Relaxed surfaces of SiAsZr2Se2 (P-4m2)

Miller indices refer to the conventional cell with roughly a = 3.7 Å, c = 8.2 Å. A slab's termination, or an adsorbate's site, needn't be the most stable one. Unless it was free, the lattice is the bulk crystal's, which may come from another functional.

A (001) slab with H added as an adsorbate (8 As, 1 H, 16 Se, 8 Si and 16 Zr atoms), relaxed in RPBE with the first 24 atoms held:
49
Lattice="7.4848 0 0 0 7.4848 0 0 0 29.7349" pbc="T T F"
Se 0 1.871 6.119
Se 3.742 1.871 6.119
Se 0 5.614 6.119
Se 3.742 5.614 6.119
Zr 1.871 0 7.266
Zr 5.614 0 7.266
Zr 1.871 3.742 7.266
Zr 5.614 3.742 7.266
Si 0 0 9.364
Si 3.742 0 9.364
As 1.871 1.871 9.365
As 5.614 1.871 9.365
Si 0 3.742 9.364
Si 3.742 3.742 9.364
As 1.871 5.614 9.365
As 5.614 5.614 9.365
Zr 0 1.871 11.495
Zr 3.742 1.871 11.495
Zr 0 5.614 11.495
Zr 3.742 5.614 11.495
Se 1.871 0 12.543
Se 5.614 0 12.543
Se 1.871 3.742 12.543
Se 5.614 3.742 12.543
Se 3.742 1.871 14.764
Se 7.484 1.871 14.756
Se -0.001 5.614 14.765
Se 3.742 5.614 14.755
Zr 1.872 0.003 15.805
Zr 5.611 0.003 15.805
Zr 1.872 3.74 15.805
Zr 5.611 3.74 15.805
Si 7.484 0.016 17.926
As 1.859 1.871 17.939
As 5.624 1.871 17.939
Si 7.484 3.726 17.926
Si 3.741 3.755 17.94
As 1.887 5.614 17.921
As 5.596 5.614 17.922
Si 3.741 7.473 17.94
Zr 7.483 5.614 20.022
Zr 3.741 1.871 20.121
Zr 7.484 1.871 20.064
Zr 3.741 5.614 20.06
Se 1.837 3.776 21.175
Se 5.644 3.775 21.175
Se 1.837 7.451 21.175
Se 5.644 7.452 21.175
H 3.738 1.871 21.988

A (001) slab with H added as an adsorbate (8 As, 1 H, 16 Se, 8 Si and 16 Zr atoms), relaxed in RPBE with the first 24 atoms held:
49
Lattice="7.4848 0 0 0 7.4848 0 0 0 29.7349" pbc="T T F"
Se 0 1.871 6.119
Se 3.742 1.871 6.119
Se 0 5.614 6.119
Se 3.742 5.614 6.119
Zr 1.871 0 7.266
Zr 5.614 0 7.266
Zr 1.871 3.742 7.266
Zr 5.614 3.742 7.266
Si 0 0 9.364
Si 3.742 0 9.364
As 1.871 1.871 9.365
As 5.614 1.871 9.365
Si 0 3.742 9.364
Si 3.742 3.742 9.364
As 1.871 5.614 9.365
As 5.614 5.614 9.365
Zr 0 1.871 11.495
Zr 3.742 1.871 11.495
Zr 0 5.614 11.495
Zr 3.742 5.614 11.495
Se 1.871 0 12.543
Se 5.614 0 12.543
Se 1.871 3.742 12.543
Se 5.614 3.742 12.543
Se 0 1.871 14.744
Se 3.742 1.883 14.739
Se 0 5.614 14.744
Se 3.742 5.601 14.739
Zr 1.904 0 15.787
Zr 5.581 0 15.787
Zr 1.872 3.742 15.81
Zr 5.613 3.742 15.81
Si 0 0 17.734
Si 3.742 0 17.938
As 1.876 1.88 17.935
As 5.608 1.88 17.935
Si 0 3.742 17.927
As 1.876 5.604 17.935
As 5.608 5.604 17.935
Si 3.742 3.742 17.951
H 0 0 19.323
Zr 0 1.922 20.041
Zr 3.742 1.853 20.037
Zr 0 5.563 20.041
Zr 3.742 5.631 20.037
Se 1.893 0 21.229
Se 5.592 0 21.229
Se 1.868 3.742 21.199
Se 5.616 3.742 21.199

A (001) slab with O added as an adsorbate (8 As, 1 O, 16 Se, 8 Si and 16 Zr atoms), relaxed in RPBE with the first 24 atoms held:
49
Lattice="7.4848 0 0 0 7.4848 0 0 0 29.7349" pbc="T T F"
Se 0 1.871 6.119
Se 3.742 1.871 6.119
Se 0 5.614 6.119
Se 3.742 5.614 6.119
Zr 1.871 0 7.266
Zr 5.614 0 7.266
Zr 1.871 3.742 7.266
Zr 5.614 3.742 7.266
Si 0 0 9.364
Si 3.742 0 9.364
As 1.871 1.871 9.365
As 5.614 1.871 9.365
Si 0 3.742 9.364
Si 3.742 3.742 9.364
As 1.871 5.614 9.365
As 5.614 5.614 9.365
Zr 0 1.871 11.495
Zr 3.742 1.871 11.495
Zr 0 5.614 11.495
Zr 3.742 5.614 11.495
Se 1.871 0 12.543
Se 5.614 0 12.543
Se 1.871 3.742 12.543
Se 5.614 3.742 12.543
Se 0 1.871 14.717
Se 3.742 1.871 14.698
Se 0 5.614 14.71
Se 3.742 5.613 14.715
Zr 1.868 0.014 15.741
Zr 5.617 0.013 15.74
Zr 1.867 3.728 15.742
Zr 5.618 3.729 15.74
Si 0 0.021 17.927
Si 3.743 0.036 17.851
As 1.824 1.871 17.928
As 5.661 1.871 17.925
Si 0 3.721 17.928
Si 3.743 3.707 17.851
As 1.873 5.614 17.853
As 5.614 5.614 17.854
Zr 3.745 1.872 19.997
Zr 0.002 5.615 19.972
Zr 3.744 5.615 19.989
Se 1.978 3.845 21.169
Se 5.511 3.845 21.169
Se 1.978 7.385 21.169
Se 5.511 7.385 21.169
Zr 0.002 1.872 21.412
O 0.002 1.873 23.151

A (001) slab with O added as an adsorbate (8 As, 1 O, 16 Se, 8 Si and 16 Zr atoms), relaxed in RPBE with the first 24 atoms held:
49
Lattice="7.4848 0 0 0 7.4848 0 0 0 29.7349" pbc="T T F"
Se 0 1.871 6.119
Se 3.742 1.871 6.119
Se 0 5.614 6.119
Se 3.742 5.614 6.119
Zr 1.871 0 7.266
Zr 5.614 0 7.266
Zr 1.871 3.742 7.266
Zr 5.614 3.742 7.266
Si 0 0 9.364
Si 3.742 0 9.364
As 1.871 1.871 9.365
As 5.614 1.871 9.365
Si 0 3.742 9.364
Si 3.742 3.742 9.364
As 1.871 5.614 9.365
As 5.614 5.614 9.365
Zr 0 1.871 11.495
Zr 3.742 1.871 11.495
Zr 0 5.614 11.495
Zr 3.742 5.614 11.495
Se 1.871 0 12.543
Se 5.614 0 12.543
Se 1.871 3.742 12.543
Se 5.614 3.742 12.543
Se 0.001 1.871 14.753
Se 3.741 1.871 14.753
Se 3.745 5.614 14.761
Se 7.482 5.614 14.761
Zr 5.614 0.002 15.81
Zr 5.614 3.741 15.81
Zr 1.871 3.755 15.81
Zr 1.871 7.473 15.81
Si 0.01 0 17.943
Si 3.732 0 17.943
As 1.871 1.871 17.884
As 5.614 1.871 17.921
Si 0.01 3.742 17.943
Si 3.732 3.742 17.943
As 5.614 5.614 17.906
As 1.871 5.614 17.978
Zr 0.047 1.871 20.058
Zr 3.696 1.871 20.058
Zr 3.816 5.614 20.05
Zr 7.411 5.614 20.05
O 1.871 1.871 20.949
Se 5.614 0.052 21.202
Se 5.614 3.691 21.202
Se 1.871 4.419 21.674
Se 1.871 6.808 21.674

A (001) slab (8 As, 16 Se, 8 Si and 16 Zr atoms), relaxed in RPBE with the first 24 atoms held:
48
Lattice="7.4848 0 0 0 7.4848 0 0 0 29.7349" pbc="T T F"
Se 0 1.871 6.119
Se 3.742 1.871 6.119
Se 0 5.614 6.119
Se 3.742 5.614 6.119
Zr 1.871 0 7.266
Zr 5.614 0 7.266
Zr 1.871 3.742 7.266
Zr 5.614 3.742 7.266
Si 0 0 9.364
Si 3.742 0 9.364
As 1.871 1.871 9.365
As 5.614 1.871 9.365
Si 0 3.742 9.364
Si 3.742 3.742 9.364
As 1.871 5.614 9.365
As 5.614 5.614 9.365
Zr 0 1.871 11.495
Zr 3.742 1.871 11.495
Zr 0 5.614 11.495
Zr 3.742 5.614 11.495
Se 1.871 0 12.543
Se 5.614 0 12.543
Se 1.871 3.742 12.543
Se 5.614 3.742 12.543
Se 0 1.871 15.124
Se 3.742 1.871 15.127
Se 0 5.614 15.128
Se 3.742 5.613 15.125
Zr 1.871 0 16.221
Zr 5.614 0 16.221
Zr 1.87 3.742 16.221
Zr 5.614 3.742 16.221
Si 0 0.001 18.333
Si 3.742 0.001 18.333
As 1.871 1.871 18.335
As 5.613 1.871 18.335
Si 0 3.742 18.335
Si 3.742 3.743 18.332
As 1.872 5.614 18.334
As 5.613 5.614 18.334
Zr 0 1.872 20.434
Zr 3.742 1.872 20.434
Zr 0 5.615 20.434
Zr 3.742 5.615 20.433
Se 1.871 0.001 21.584
Se 5.613 0.001 21.584
Se 1.871 3.744 21.584
Se 5.614 3.744 21.584
